Relaxed crystal structures

Tb2ZnSb4 (P-4m2), relaxed in r2SCAN+rVV10:
{"group": "P-4m2", "cell": {"a": 4.294, "c": 9.859}, "sites": [["Tb", "2g", 0, 0.5, 0.2482], ["Zn", "1d", 0, 0, 0.5], ["Sb", "1a", 0, 0, 0], ["Sb", "1b", 0.5, 0.5, 0], ["Sb", "2g", 0, 0.5, 0.656]]}

Tb2TcIn (Fm-3m), relaxed in r2SCAN+rVV10:
{"group": "Fm-3m", "cell": {"a": 7.155}, "sites": [["Tb", "8c", 0.25, 0.25, 0.25], ["Tc", "4a", 0, 0, 0], ["In", "4b", 0.5, 0.5, 0.5]]}

Tb2TcAl (Fm-3m), relaxed in r2SCAN+rVV10:
{"group": "Fm-3m", "cell": {"a": 7.02}, "sites": [["Tb", "8c", 0.25, 0.25, 0.25], ["Tc", "4a", 0, 0, 0], ["Al", "4b", 0.5, 0.5, 0.5]]}

TbPb2Bi (P4/mmm), relaxed in r2SCAN+rVV10:
{"group": "P4/mmm", "cell": {"a": 4.658, "c": 5.311}, "sites": [["Tb", "1a", 0, 0, 0], ["Bi", "1c", 0.5, 0.5, 0], ["Pb", "2e", 0, 0.5, 0.5]]}

TbThPbBi (F-43m), relaxed in r2SCAN+rVV10:
{"group": "F-43m", "cell": {"a": 7.78}, "sites": [["Tb", "4a", 0, 0, 0], ["Th", "4b", 0.5, 0.5, 0.5], ["Pb", "4c", 0.25, 0.25, 0.25], ["Bi", "4d", 0.75, 0.75, 0.75]]}

TbGaSb2 (C2221), relaxed in r2SCAN+rVV10:
{"group": "C222_1", "cell": {"a": 4.254, "b": 21.964, "c": 4.314}, "sites": [["Tb", "4b", 0, 0.1374, 0.25], ["Ga", "4a", 0.1536, 0, 0], ["Sb", "4b", 0, 0.4077, 0.25], ["Sb", "4b", 0, 0.7505, 0.25]]}

Tb3InSb4 (Pm-3m), relaxed in r2SCAN+rVV10:
{"group": "Pm-3m", "cell": {"a": 6.198}, "sites": [["In", "1a", 0, 0, 0], ["Tb", "3c", 0, 0.5, 0.5], ["Sb", "1b", 0.5, 0.5, 0.5], ["Sb", "3d", 0.5, 0, 0]]}

Tb2GeTe (R-3m), relaxed in r2SCAN+rVV10:
{"group": "R-3m", "cell": {"a": 4.236, "c": 21.269}, "sites": [["Ge", "3a", 0, 0, 0], ["Te", "3b", 0, 0, 0.5], ["Tb", "6c", 0, 0, 0.2601]]}
